Relaxed surfaces of Ti7O9 (C2/m)

Miller indices refer to the conventional cell with roughly a = 9.4 Å, b = 4.2 Å, c = 17.6 Å, beta = 102.3°. A slab's termination, or an adsorbate's site, needn't be the most stable one. Unless it was free, the lattice is the bulk crystal's, which may come from another functional.

A (201) slab (72 O and 56 Ti atoms, net moment 2 μB), relaxed in r2SCAN+U:
128
Lattice="8.4281 0 0 2.107 19.2847 0 0 0 21.2579" pbc="T T F"
O 2.088 13.696 7.23
O 6.315 13.684 7.215
O 6.338 1.03 7.318
O 4.185 3.036 7.252
O 8.426 3.063 7.272
O 2.1 5.212 7.296
O 4.135 11.664 7.271
O 8.465 11.671 7.276
Ti 4.205 0.724 7.429
O 2.036 0.999 7.449
O 6.321 5.155 7.363
O 4.221 7.029 7.381
Ti 2.132 7.485 7.421
Ti 6.297 7.559 7.398
O 2.096 9.423 7.415
O 6.292 9.569 7.36
Ti 2.086 11.476 7.418
Ti 8.359 0.784 7.491
Ti 4.184 5.033 7.542
O 8.421 7.049 7.527
Ti 6.303 11.473 7.457
O 8.427 15.689 7.514
Ti 2.097 15.937 7.463
Ti 6.346 15.906 7.484
Ti 8.439 5.05 7.574
Ti 4.17 13.655 7.65
O 4.214 15.706 7.569
O 6.344 17.86 7.565
Ti 2.097 3.085 7.673
Ti 6.307 3.065 7.677
Ti 8.447 13.66 7.684
O 2.114 18.036 7.659
Ti 2.058 9.302 9.395
Ti 6.252 9.308 9.415
Ti 4.195 11.635 9.417
Ti 8.41 11.61 9.416
O 6.349 15.963 9.446
Ti 2.185 0.874 9.492
Ti 6.366 0.908 9.47
Ti 2.116 5.026 9.531
Ti 6.331 5.038 9.527
O 6.382 7.146 9.486
O 2.108 7.17 9.479
Ti 4.25 7.397 9.527
O 2.083 11.444 9.526
O 6.299 11.451 9.544
Ti 2.12 17.949 9.547
Ti 6.39 18 9.511
O 4.286 0.791 9.62
O 8.467 0.773 9.626
O 6.311 2.992 9.614
O 8.438 5.206 9.598
O 4.232 5.279 9.564
Ti 8.474 7.34 9.62
O 4.193 9.477 9.57
O 8.352 9.483 9.564
O 4.186 13.705 9.56
O 8.383 13.688 9.62
O 2.013 15.907 9.567
Ti 4.105 15.867 9.593
O 8.449 17.985 9.646
O 2.124 2.894 9.672
Ti 8.469 15.82 9.677
O 4.271 18.04 9.668
O 4.211 11.54 11.538
O 8.437 11.519 11.533
O 2.194 0.82 11.631
O 6.36 0.791 11.638
O 2.087 9.456 11.554
Ti 4.213 13.705 11.614
Ti 8.343 13.721 11.637
O 4.192 15.818 11.648
Ti 2.082 2.916 11.727
O 2.096 5.012 11.705
O 6.312 4.963 11.686
O 4.229 7.262 11.651
O 8.43 7.254 11.666
Ti 4.196 9.331 11.742
Ti 8.431 9.308 11.685
O 6.326 9.461 11.661
Ti 6.32 11.588 11.737
O 6.221 13.628 11.705
O 8.414 15.794 11.708
O 2.143 18.114 11.662
O 6.356 18.086 11.675
Ti 6.277 2.848 11.763
O 4.161 3.09 11.796
O 8.431 3.075 11.775
Ti 4.215 5.21 11.766
Ti 8.411 5.173 11.765
Ti 2.121 11.524 11.781
O 2.136 13.583 11.794
Ti 8.483 17.844 11.778
Ti 4.226 17.917 11.803
Ti 4.303 0.924 11.861
Ti 8.485 0.941 11.883
Ti 4.205 7.206 13.581
Ti 8.421 7.174 13.604
Ti 4.233 15.805 13.567
O 2.118 3.199 13.72
Ti 2.145 5.237 13.713
Ti 6.303 5.269 13.729
Ti 6.279 9.4 13.715
Ti 2.118 9.594 13.726
O 6.315 11.374 13.683
O 2.114 11.631 13.734
O 4.235 13.766 13.744
O 8.4 13.815 13.672
Ti 8.377 15.819 13.721
Ti 8.368 2.825 13.845
O 8.442 9.201 13.782
Ti 6.275 13.428 13.783
Ti 2.165 13.632 13.777
Ti 6.25 18.048 13.759
O 4.238 0.678 13.894
O 8.441 0.883 13.858
Ti 4.263 2.697 13.891
O 6.314 3.192 13.881
O 4.184 9.219 13.902
Ti 2.139 18.13 13.858
O 4.171 5.114 13.969
O 8.479 5.063 13.957
O 2.092 7.197 14.024
O 6.311 7.369 14.02
O 2.128 15.613 14.04
O 6.272 15.871 13.997
O 8.447 17.712 13.964
O 4.213 17.779 13.978

A (201) slab (72 O and 56 Ti atoms), relaxed in r2SCAN+U:
128
Lattice="8.4281 0 0 2.107 19.2847 0 0 0 21.2579" pbc="T T F"
O 8.427 3.003 7.245
O 2.18 13.827 7.213
O 6.222 13.837 7.19
O 4.207 2.903 7.263
O 2.059 5.183 7.317
O 6.362 5.19 7.291
O 4.113 11.769 7.35
O 8.526 11.771 7.306
Ti 2.117 7.488 7.39
Ti 6.301 7.485 7.383
O 6.325 9.448 7.41
O 2.106 9.467 7.436
Ti 2.098 11.527 7.442
Ti 6.358 11.525 7.399
Ti 2.085 16.143 7.43
Ti 6.333 16.15 7.444
O 2.094 1.071 7.456
O 6.323 1.072 7.472
O 8.427 7.041 7.531
O 4.207 7.072 7.533
O 8.415 15.795 7.514
O 2.09 18.199 7.501
O 6.327 18.165 7.479
Ti 4.209 0.82 7.585
Ti 8.425 0.823 7.575
Ti 4.215 4.994 7.594
Ti 8.417 5.024 7.595
Ti 4.22 13.807 7.562
O 4.213 15.838 7.601
Ti 2.122 3.085 7.691
Ti 6.297 3.091 7.68
Ti 8.439 13.796 7.659
Ti 2.108 9.306 9.388
Ti 6.313 9.321 9.36
O 2.105 15.941 9.447
O 6.313 15.923 9.423
Ti 2.118 5.073 9.524
Ti 6.304 5.07 9.504
O 2.102 7.165 9.474
O 6.317 7.17 9.465
O 2.106 11.422 9.521
Ti 8.407 11.613 9.487
Ti 4.227 11.667 9.48
O 4.207 13.689 9.535
O 8.431 13.691 9.539
Ti 2.102 17.956 9.501
Ti 6.315 17.959 9.492
O 8.424 0.828 9.635
Ti 2.1 0.902 9.584
Ti 6.32 0.921 9.592
O 2.106 2.98 9.62
O 6.317 2.985 9.616
O 4.211 5.198 9.628
O 8.423 5.203 9.578
Ti 4.211 7.352 9.618
Ti 8.422 7.356 9.622
O 4.213 9.519 9.565
O 8.421 9.503 9.563
O 6.313 11.425 9.605
Ti 4.205 15.865 9.625
O 4.21 0.828 9.654
Ti 8.425 15.905 9.67
O 4.209 18.047 9.663
O 8.422 18.09 9.683
O 2.095 9.386 11.591
O 6.315 9.408 11.619
O 4.21 11.427 11.569
O 8.432 11.46 11.592
Ti 4.225 13.6 11.554
Ti 8.418 13.652 11.564
O 2.096 18.1 11.644
O 2.104 0.749 11.698
O 6.321 0.707 11.7
Ti 2.105 2.877 11.655
Ti 6.322 2.878 11.664
O 2.103 5.025 11.695
O 6.319 5.032 11.653
O 4.214 7.253 11.664
O 8.421 7.259 11.661
Ti 4.202 9.321 11.673
Ti 8.426 9.332 11.675
Ti 6.32 11.558 11.748
O 4.219 15.809 11.651
O 8.432 15.855 11.706
O 6.32 18.093 11.715
O 4.212 3.067 11.806
O 8.428 3.055 11.795
Ti 4.226 5.168 11.778
Ti 8.413 5.162 11.752
Ti 2.11 11.527 11.763
O 2.1 13.582 11.84
O 6.328 13.573 11.779
Ti 4.191 17.901 11.784
Ti 8.447 17.861 11.754
Ti 4.214 0.92 11.877
Ti 8.425 0.908 11.915
Ti 4.237 15.747 13.544
Ti 4.214 7.149 13.599
Ti 8.432 7.164 13.592
O 2.115 3.183 13.731
O 6.317 3.158 13.738
Ti 2.128 5.211 13.686
Ti 6.31 5.247 13.688
Ti 6.319 9.399 13.684
Ti 2.128 9.56 13.674
O 6.306 11.329 13.744
O 4.217 13.733 13.67
O 8.427 13.762 13.668
Ti 8.357 15.698 13.718
O 4.22 0.733 13.815
O 8.431 0.763 13.836
O 4.176 9.179 13.799
O 8.459 9.19 13.784
O 2.114 11.492 13.804
Ti 6.28 13.377 13.804
Ti 2.146 13.51 13.793
Ti 6.252 17.938 13.795
Ti 4.232 2.716 13.886
Ti 8.414 2.744 13.889
O 8.477 5.065 13.945
O 8.333 17.664 13.889
Ti 2.178 17.926 13.852
O 4.172 5.04 13.991
O 2.11 7.207 14.029
O 6.324 7.34 14.017
O 2.155 15.622 14.047
O 6.282 15.698 14.028
O 4.29 17.76 13.985

A (201) slab with CO added as an adsorbate (1 C, 73 O and 56 Ti atoms, net moment 2 μB), relaxed in r2SCAN+U with the first 32 atoms held:
130
Lattice="8.4281 0 0 2.107 19.2847 0 0 0 21.2579" pbc="T T F"
O 4.186 3.038 5.997
O 8.429 3.058 6.023
O 2.109 5.213 6.045
O 4.151 11.665 6.023
O 8.479 11.679 6.03
O 2.103 13.7 5.987
O 6.329 13.693 5.966
O 6.343 1.024 6.068
O 6.327 5.153 6.116
O 4.228 7.032 6.129
O 6.306 9.57 6.114
Ti 4.206 0.716 6.177
Ti 8.362 0.782 6.243
O 2.038 0.996 6.196
Ti 2.138 7.488 6.175
Ti 6.305 7.561 6.15
O 2.104 9.425 6.168
Ti 2.104 11.477 6.173
Ti 6.318 11.473 6.21
Ti 2.132 15.932 6.238
Ti 6.349 15.903 6.228
Ti 4.197 5.034 6.286
Ti 8.453 5.048 6.328
O 8.427 7.049 6.278
O 4.219 15.707 6.271
O 8.457 15.694 6.282
O 6.349 17.856 6.311
Ti 2.098 3.085 6.421
Ti 6.308 3.061 6.424
Ti 4.183 13.656 6.4
Ti 8.462 13.67 6.44
O 2.12 18.026 6.415
Ti 2.183 0.87 8.24
Ti 6.364 0.91 8.22
O 6.381 7.146 8.234
O 2.107 7.169 8.229
Ti 2.062 9.305 8.151
Ti 6.256 9.306 8.169
Ti 4.188 11.634 8.169
Ti 8.417 11.618 8.172
O 6.371 15.959 8.195
Ti 2.112 5.021 8.28
Ti 6.328 5.033 8.276
O 4.227 5.281 8.306
Ti 4.247 7.397 8.276
O 4.198 9.477 8.321
O 8.356 9.489 8.324
O 2.087 11.452 8.275
O 6.301 11.459 8.297
O 4.206 13.706 8.31
O 2.001 15.901 8.306
Ti 4.108 15.876 8.332
Ti 2.115 17.948 8.308
Ti 6.389 18.001 8.266
O 4.283 0.791 8.366
O 8.466 0.77 8.374
O 2.12 2.891 8.42
O 6.309 2.992 8.362
O 8.432 5.203 8.355
Ti 8.475 7.338 8.375
O 8.377 13.697 8.384
Ti 8.456 15.827 8.442
O 4.272 18.041 8.415
O 8.447 17.991 8.392
O 2.09 9.466 10.309
O 4.206 11.536 10.283
O 8.439 11.516 10.286
O 2.189 0.819 10.376
O 6.355 0.79 10.387
O 6.307 4.964 10.434
O 4.224 7.258 10.4
O 8.434 7.256 10.424
Ti 8.438 9.305 10.442
O 6.33 9.453 10.414
Ti 6.316 11.568 10.441
Ti 4.22 13.711 10.37
Ti 8.344 13.725 10.4
O 4.198 15.812 10.4
O 2.141 18.107 10.413
O 6.353 18.091 10.423
Ti 6.276 2.847 10.514
Ti 2.079 2.914 10.477
O 4.158 3.091 10.534
O 8.428 3.075 10.534
O 2.095 5.01 10.453
Ti 4.212 5.209 10.507
Ti 8.409 5.174 10.523
Ti 4.196 9.322 10.495
O 8.408 15.802 10.464
Ti 8.478 17.849 10.524
Ti 4.298 0.93 10.606
Ti 8.481 0.935 10.634
Ti 2.121 11.53 10.559
O 2.146 13.587 10.567
O 6.226 13.571 10.585
Ti 4.226 17.91 10.554
Ti 4.199 7.202 12.335
Ti 4.229 15.816 12.322
Ti 8.413 7.166 12.363
O 6.304 11.364 12.354
O 8.371 13.822 12.42
O 2.109 3.199 12.471
Ti 2.115 5.235 12.46
Ti 6.312 5.266 12.479
O 8.426 9.194 12.525
Ti 6.258 9.394 12.471
Ti 2.109 9.584 12.499
O 2.106 11.64 12.488
O 4.232 13.773 12.473
Ti 8.309 15.825 12.476
Ti 6.238 18.07 12.511
O 4.229 0.697 12.639
O 8.435 0.869 12.607
Ti 4.259 2.716 12.633
Ti 8.367 2.801 12.602
O 6.317 3.19 12.627
Ti 2.152 13.654 12.558
Ti 2.13 18.101 12.608
O 4.165 5.11 12.687
O 8.473 5.054 12.728
O 4.181 9.219 12.66
O 6.262 15.921 12.747
O 8.439 17.717 12.701
O 4.206 17.789 12.725
O 2.086 7.196 12.781
O 6.302 7.363 12.771
Ti 6.255 13.423 12.779
O 2.133 15.626 12.783
C 6.28 13.351 14.84
O 6.297 13.308 15.991

A (201) slab with CO added as an adsorbate (1 C, 73 O and 56 Ti atoms, net moment 2 μB), relaxed in r2SCAN+U with the first 32 atoms held:
130
Lattice="8.4281 0 0 2.107 19.2847 0 0 0 21.2579" pbc="T T F"
O 4.186 3.038 5.997
O 8.429 3.058 6.023
O 2.109 5.213 6.045
O 4.151 11.665 6.023
O 8.479 11.679 6.03
O 2.103 13.7 5.987
O 6.329 13.693 5.966
O 6.343 1.024 6.068
O 6.327 5.153 6.116
O 4.228 7.032 6.129
O 6.306 9.57 6.114
Ti 4.206 0.716 6.177
Ti 8.362 0.782 6.243
O 2.038 0.996 6.196
Ti 2.138 7.488 6.175
Ti 6.305 7.561 6.15
O 2.104 9.425 6.168
Ti 2.104 11.477 6.173
Ti 6.318 11.473 6.21
Ti 2.132 15.932 6.238
Ti 6.349 15.903 6.228
Ti 4.197 5.034 6.286
Ti 8.453 5.048 6.328
O 8.427 7.049 6.278
O 4.219 15.707 6.271
O 8.457 15.694 6.282
O 6.349 17.856 6.311
Ti 2.098 3.085 6.421
Ti 6.308 3.061 6.424
Ti 4.183 13.656 6.4
Ti 8.462 13.67 6.44
O 2.12 18.026 6.415
Ti 2.189 0.872 8.236
Ti 6.365 0.91 8.216
O 6.381 7.143 8.237
O 2.104 7.17 8.229
Ti 2.066 9.305 8.15
Ti 6.259 9.306 8.168
Ti 4.196 11.634 8.171
Ti 8.414 11.615 8.171
O 6.372 15.962 8.194
Ti 2.111 5.022 8.279
Ti 6.327 5.034 8.275
O 4.226 5.278 8.307
Ti 4.246 7.397 8.274
O 4.2 9.477 8.324
O 8.359 9.486 8.324
O 2.089 11.449 8.279
O 6.302 11.452 8.298
O 4.194 13.708 8.306
O 2.003 15.904 8.31
Ti 4.107 15.872 8.33
Ti 2.118 17.946 8.306
Ti 6.393 18.003 8.263
O 4.288 0.794 8.365
O 8.466 0.768 8.383
O 2.121 2.891 8.419
O 6.31 2.992 8.362
O 8.431 5.202 8.354
Ti 8.472 7.338 8.373
O 8.385 13.694 8.378
Ti 8.456 15.824 8.443
O 4.272 18.042 8.406
O 8.453 17.992 8.39
O 2.091 9.463 10.307
O 4.212 11.539 10.291
O 8.441 11.519 10.291
O 2.195 0.819 10.37
O 6.36 0.795 10.378
O 6.306 4.964 10.434
O 4.224 7.259 10.4
O 8.434 7.253 10.423
Ti 8.437 9.306 10.441
O 6.331 9.455 10.41
Ti 4.216 13.71 10.362
Ti 8.351 13.724 10.393
O 4.192 15.82 10.398
O 6.359 18.089 10.416
Ti 6.273 2.85 10.515
Ti 2.079 2.918 10.479
O 4.158 3.091 10.535
O 8.428 3.066 10.525
O 2.094 5.012 10.452
Ti 4.21 5.209 10.507
Ti 8.408 5.165 10.521
Ti 4.2 9.327 10.497
Ti 2.123 11.528 10.546
Ti 6.323 11.582 10.48
O 2.134 13.587 10.548
O 6.225 13.627 10.47
O 8.423 15.796 10.469
Ti 8.491 17.846 10.517
Ti 4.231 17.915 10.538
O 2.151 18.134 10.464
Ti 4.303 0.929 10.607
Ti 8.486 0.944 10.616
Ti 4.202 7.203 12.331
Ti 4.227 15.813 12.313
Ti 8.415 7.168 12.358
O 6.309 11.355 12.442
O 8.383 13.827 12.435
O 8.436 0.837 12.537
O 2.114 3.198 12.472
Ti 2.122 5.237 12.46
Ti 6.314 5.262 12.478
O 8.431 9.195 12.529
Ti 6.265 9.388 12.465
Ti 2.113 9.59 12.489
O 2.111 11.645 12.485
Ti 6.264 13.373 12.543
Ti 2.162 13.656 12.533
O 4.239 13.771 12.493
Ti 8.322 15.824 12.48
Ti 6.246 18.07 12.508
O 4.231 0.694 12.637
Ti 4.26 2.715 12.635
Ti 8.374 2.818 12.62
O 6.312 3.19 12.626
O 4.168 5.11 12.691
O 8.476 5.065 12.727
O 4.182 9.217 12.661
O 8.457 17.72 12.666
O 4.196 17.796 12.667
O 2.089 7.196 12.777
O 6.306 7.357 12.77
O 2.138 15.629 12.773
O 6.267 15.925 12.768
Ti 2.132 18.099 12.872
C 2.118 18.152 14.918
O 2.121 18.189 16.071

A (201) slab with CO added as an adsorbate (1 C, 73 O and 56 Ti atoms, net moment 2 μB), relaxed in r2SCAN+U with the first 32 atoms held:
130
Lattice="8.4281 0 0 2.107 19.2847 0 0 0 21.2579" pbc="T T F"
O 4.186 3.038 5.997
O 8.429 3.058 6.023
O 2.109 5.213 6.045
O 4.151 11.665 6.023
O 8.479 11.679 6.03
O 2.103 13.7 5.987
O 6.329 13.693 5.966
O 6.343 1.024 6.068
O 6.327 5.153 6.116
O 4.228 7.032 6.129
O 6.306 9.57 6.114
Ti 4.206 0.716 6.177
Ti 8.362 0.782 6.243
O 2.038 0.996 6.196
Ti 2.138 7.488 6.175
Ti 6.305 7.561 6.15
O 2.104 9.425 6.168
Ti 2.104 11.477 6.173
Ti 6.318 11.473 6.21
Ti 2.132 15.932 6.238
Ti 6.349 15.903 6.228
Ti 4.197 5.034 6.286
Ti 8.453 5.048 6.328
O 8.427 7.049 6.278
O 4.219 15.707 6.271
O 8.457 15.694 6.282
O 6.349 17.856 6.311
Ti 2.098 3.085 6.421
Ti 6.308 3.061 6.424
Ti 4.183 13.656 6.4
Ti 8.462 13.67 6.44
O 2.12 18.026 6.415
Ti 2.175 0.874 8.241
Ti 6.369 0.913 8.221
O 6.379 7.136 8.239
O 2.103 7.168 8.231
Ti 2.065 9.303 8.151
Ti 6.258 9.3 8.167
Ti 4.196 11.63 8.167
Ti 8.409 11.612 8.167
O 6.374 15.962 8.195
Ti 2.11 5.026 8.282
Ti 6.328 5.039 8.274
O 4.226 5.27 8.302
Ti 4.245 7.395 8.275
O 4.201 9.476 8.319
O 8.357 9.486 8.318
O 2.088 11.447 8.277
O 6.299 11.445 8.284
O 4.198 13.705 8.303
O 2.001 15.906 8.308
Ti 4.109 15.872 8.336
Ti 2.121 17.95 8.308
Ti 6.387 18 8.265
O 4.282 0.798 8.375
O 8.466 0.774 8.374
O 2.128 2.896 8.431
O 6.309 2.993 8.364
O 8.431 5.198 8.359
Ti 8.471 7.337 8.374
O 8.382 13.692 8.375
Ti 8.455 15.823 8.443
O 4.269 18.044 8.407
O 8.449 17.994 8.408
O 2.088 9.462 10.307
O 4.207 11.531 10.287
O 8.437 11.513 10.285
O 2.175 0.833 10.373
O 6.368 0.823 10.391
O 6.306 4.962 10.433
O 4.222 7.263 10.399
O 8.431 7.269 10.426
Ti 8.427 9.324 10.436
O 6.327 9.437 10.408
Ti 4.205 13.687 10.353
Ti 8.357 13.712 10.388
O 4.203 15.808 10.411
O 2.131 18.12 10.426
O 6.34 18.1 10.413
Ti 2.07 2.929 10.488
Ti 6.289 2.861 10.511
O 8.419 3.064 10.548
O 2.103 5.019 10.461
Ti 4.21 5.211 10.496
Ti 8.413 5.185 10.532
Ti 4.2 9.336 10.493
Ti 2.122 11.528 10.542
Ti 6.316 11.571 10.492
O 2.128 13.588 10.534
O 6.221 13.639 10.493
O 8.42 15.793 10.484
Ti 8.455 17.84 10.543
Ti 4.228 17.899 10.546
Ti 4.296 0.923 10.575
Ti 8.481 0.927 10.661
O 4.17 3.054 10.655
Ti 4.199 7.227 12.327
Ti 4.24 15.742 12.326
Ti 8.405 7.193 12.356
O 8.39 13.79 12.403
O 2.083 3.227 12.476
Ti 2.049 5.272 12.467
Ti 6.324 5.287 12.481
O 8.425 9.211 12.524
Ti 6.259 9.434 12.466
Ti 2.105 9.603 12.487
O 6.306 11.39 12.498
O 2.092 11.647 12.474
Ti 6.247 13.39 12.522
Ti 2.127 13.671 12.522
O 4.202 13.711 12.467
Ti 8.166 15.792 12.493
Ti 6.257 18.325 12.531
O 8.446 0.801 12.579
O 4.218 0.911 12.575
Ti 8.373 2.772 12.645
O 6.307 3.21 12.577
Ti 2.157 17.964 12.639
O 4.144 5.147 12.659
O 4.177 9.23 12.658
O 4.316 17.738 12.719
O 8.333 17.682 12.732
O 8.455 5.085 12.762
O 2.078 7.228 12.772
O 6.302 7.379 12.762
O 2.169 15.653 12.791
Ti 4.227 2.952 12.881
O 6.251 15.523 12.858
C 4.175 2.933 14.934
O 4.134 2.939 16.089

A (201) slab with CO added as an adsorbate (1 C, 73 O and 56 Ti atoms, net moment 2 μB), relaxed in r2SCAN+U with the first 32 atoms held:
130
Lattice="8.4281 0 0 2.107 19.2847 0 0 0 21.2579" pbc="T T F"
O 4.186 3.038 5.997
O 8.429 3.058 6.023
O 2.109 5.213 6.045
O 4.151 11.665 6.023
O 8.479 11.679 6.03
O 2.103 13.7 5.987
O 6.329 13.693 5.966
O 6.343 1.024 6.068
O 6.327 5.153 6.116
O 4.228 7.032 6.129
O 6.306 9.57 6.114
Ti 4.206 0.716 6.177
Ti 8.362 0.782 6.243
O 2.038 0.996 6.196
Ti 2.138 7.488 6.175
Ti 6.305 7.561 6.15
O 2.104 9.425 6.168
Ti 2.104 11.477 6.173
Ti 6.318 11.473 6.21
Ti 2.132 15.932 6.238
Ti 6.349 15.903 6.228
Ti 4.197 5.034 6.286
Ti 8.453 5.048 6.328
O 8.427 7.049 6.278
O 4.219 15.707 6.271
O 8.457 15.694 6.282
O 6.349 17.856 6.311
Ti 2.098 3.085 6.421
Ti 6.308 3.061 6.424
Ti 4.183 13.656 6.4
Ti 8.462 13.67 6.44
O 2.12 18.026 6.415
Ti 2.186 0.878 8.24
Ti 6.364 0.913 8.217
O 6.38 7.142 8.237
O 2.105 7.169 8.23
Ti 2.065 9.305 8.152
Ti 6.26 9.306 8.169
Ti 4.197 11.633 8.17
Ti 8.415 11.614 8.17
O 6.374 15.963 8.194
Ti 2.11 5.023 8.285
Ti 6.325 5.032 8.277
O 4.225 5.279 8.31
Ti 4.247 7.397 8.277
O 4.201 9.478 8.322
O 8.359 9.485 8.316
O 2.09 11.45 8.278
O 6.303 11.452 8.297
O 4.194 13.708 8.305
O 2.004 15.907 8.307
Ti 4.108 15.874 8.329
Ti 2.119 17.95 8.297
Ti 6.39 18.003 8.263
O 4.285 0.794 8.368
O 8.465 0.776 8.378
O 2.112 2.896 8.43
O 6.313 2.993 8.365
O 8.429 5.195 8.352
Ti 8.471 7.336 8.376
O 8.387 13.694 8.376
Ti 8.456 15.823 8.44
O 4.273 18.042 8.416
O 8.449 17.991 8.396
O 2.094 9.469 10.309
O 4.214 11.541 10.289
O 8.444 11.521 10.288
O 2.188 0.823 10.374
O 6.364 0.797 10.382
O 6.309 4.963 10.436
O 4.228 7.264 10.402
O 8.433 7.251 10.418
Ti 8.437 9.308 10.436
O 6.333 9.458 10.41
Ti 4.217 13.707 10.359
Ti 8.356 13.72 10.393
O 4.195 15.818 10.398
O 2.142 18.135 10.412
O 6.354 18.09 10.427
Ti 6.274 2.849 10.531
Ti 2.078 2.92 10.494
O 4.159 3.094 10.542
O 2.089 5.011 10.463
Ti 4.21 5.214 10.517
Ti 8.408 5.155 10.524
Ti 4.203 9.331 10.495
Ti 2.126 11.536 10.546
Ti 6.325 11.587 10.485
O 2.135 13.595 10.547
O 6.228 13.633 10.464
O 8.433 15.797 10.469
Ti 8.476 17.846 10.526
Ti 4.303 0.929 10.608
Ti 8.478 0.922 10.633
O 8.426 3.022 10.639
Ti 4.232 17.913 10.552
Ti 4.209 7.21 12.333
Ti 4.236 15.802 12.314
Ti 8.423 7.19 12.353
O 6.314 11.372 12.444
O 8.391 13.822 12.432
O 8.467 0.872 12.473
O 2.123 3.212 12.472
Ti 2.161 5.259 12.473
Ti 6.314 5.273 12.485
O 8.441 9.213 12.533
Ti 6.277 9.404 12.466
Ti 2.12 9.599 12.489
O 2.115 11.651 12.485
Ti 6.266 13.4 12.536
Ti 2.157 13.664 12.533
O 4.232 13.765 12.487
Ti 8.288 15.819 12.478
Ti 6.25 18.096 12.519
O 4.238 0.706 12.642
O 6.33 3.202 12.6
Ti 2.148 18.035 12.625
Ti 4.272 2.728 12.651
O 4.177 5.114 12.721
O 8.49 5.108 12.692
O 4.191 9.223 12.656
O 8.429 17.708 12.709
O 4.239 17.774 12.729
O 2.098 7.222 12.771
O 6.314 7.37 12.763
O 2.149 15.648 12.786
O 6.265 15.843 12.771
Ti 8.406 2.909 12.89
C 8.472 2.797 14.938
O 8.523 2.738 16.09

A (201) slab (72 O and 56 Ti atoms, net moment 2 μB), relaxed in r2SCAN+U with the first 32 atoms held:
128
Lattice="8.4281 0 0 2.107 19.2847 0 0 0 21.2579" pbc="T T F"
O 4.186 3.038 5.997
O 8.429 3.058 6.023
O 2.109 5.213 6.045
O 4.151 11.665 6.023
O 8.479 11.679 6.03
O 2.103 13.7 5.987
O 6.329 13.693 5.966
O 6.343 1.024 6.068
O 6.327 5.153 6.116
O 4.228 7.032 6.129
O 6.306 9.57 6.114
Ti 4.206 0.716 6.177
Ti 8.362 0.782 6.243
O 2.038 0.996 6.196
Ti 2.138 7.488 6.175
Ti 6.305 7.561 6.15
O 2.104 9.425 6.168
Ti 2.104 11.477 6.173
Ti 6.318 11.473 6.21
Ti 2.132 15.932 6.238
Ti 6.349 15.903 6.228
Ti 4.197 5.034 6.286
Ti 8.453 5.048 6.328
O 8.427 7.049 6.278
O 4.219 15.707 6.271
O 8.457 15.694 6.282
O 6.349 17.856 6.311
Ti 2.098 3.085 6.421
Ti 6.308 3.061 6.424
Ti 4.183 13.656 6.4
Ti 8.462 13.67 6.44
O 2.12 18.026 6.415
Ti 2.183 0.871 8.24
Ti 6.365 0.911 8.221
O 6.381 7.142 8.237
O 2.105 7.169 8.23
Ti 2.064 9.305 8.152
Ti 6.258 9.306 8.169
Ti 4.194 11.633 8.171
Ti 8.412 11.614 8.172
O 6.374 15.962 8.194
Ti 2.111 5.023 8.28
Ti 6.328 5.035 8.275
O 4.227 5.278 8.305
Ti 4.247 7.397 8.275
O 4.2 9.478 8.323
O 8.358 9.487 8.322
O 2.088 11.449 8.278
O 6.3 11.451 8.297
O 4.193 13.707 8.305
O 2.002 15.904 8.304
Ti 4.107 15.873 8.33
Ti 2.116 17.95 8.306
Ti 6.39 18.001 8.264
O 4.283 0.792 8.369
O 8.466 0.77 8.374
O 2.118 2.891 8.42
O 6.31 2.993 8.363
O 8.432 5.203 8.356
Ti 8.472 7.339 8.374
O 8.384 13.693 8.376
Ti 8.456 15.823 8.44
O 4.273 18.041 8.418
O 8.448 17.991 8.397
O 2.091 9.466 10.311
O 4.21 11.539 10.291
O 8.438 11.519 10.291
O 2.191 0.819 10.378
O 6.359 0.792 10.389
O 6.307 4.962 10.435
O 4.224 7.259 10.4
O 8.434 7.256 10.424
Ti 8.435 9.309 10.441
O 6.33 9.455 10.411
Ti 4.212 13.705 10.36
Ti 8.352 13.721 10.391
O 4.196 15.815 10.399
O 2.142 18.11 10.414
O 6.353 18.089 10.428
Ti 6.275 2.847 10.513
Ti 2.076 2.915 10.476
O 4.157 3.089 10.533
O 8.426 3.071 10.537
O 2.098 5.01 10.453
Ti 4.212 5.21 10.502
Ti 8.41 5.173 10.526
Ti 4.2 9.327 10.497
Ti 2.122 11.532 10.549
Ti 6.321 11.584 10.487
O 2.13 13.591 10.544
O 6.222 13.627 10.469
O 8.431 15.798 10.467
Ti 8.478 17.848 10.528
Ti 4.302 0.927 10.603
Ti 8.484 0.934 10.639
Ti 4.228 17.911 10.557
Ti 4.199 7.204 12.333
Ti 4.226 15.8 12.314
Ti 8.416 7.168 12.359
O 6.304 11.363 12.446
O 8.38 13.82 12.43
O 2.103 3.199 12.471
Ti 2.1 5.235 12.458
Ti 6.322 5.265 12.477
O 8.432 9.194 12.531
Ti 6.262 9.394 12.468
Ti 2.11 9.597 12.492
O 2.104 11.649 12.486
Ti 6.256 13.393 12.54
Ti 2.144 13.668 12.529
O 4.224 13.762 12.487
Ti 8.264 15.822 12.474
Ti 6.23 18.108 12.516
O 4.226 0.719 12.643
O 8.438 0.844 12.6
Ti 4.259 2.746 12.635
Ti 8.37 2.784 12.606
O 6.321 3.187 12.629
Ti 2.134 18.054 12.613
O 4.164 5.11 12.679
O 8.472 5.055 12.739
O 4.177 9.218 12.664
O 8.417 17.709 12.708
O 4.227 17.774 12.738
O 2.087 7.193 12.784
O 6.305 7.36 12.772
O 2.145 15.644 12.778
O 6.259 15.831 12.783
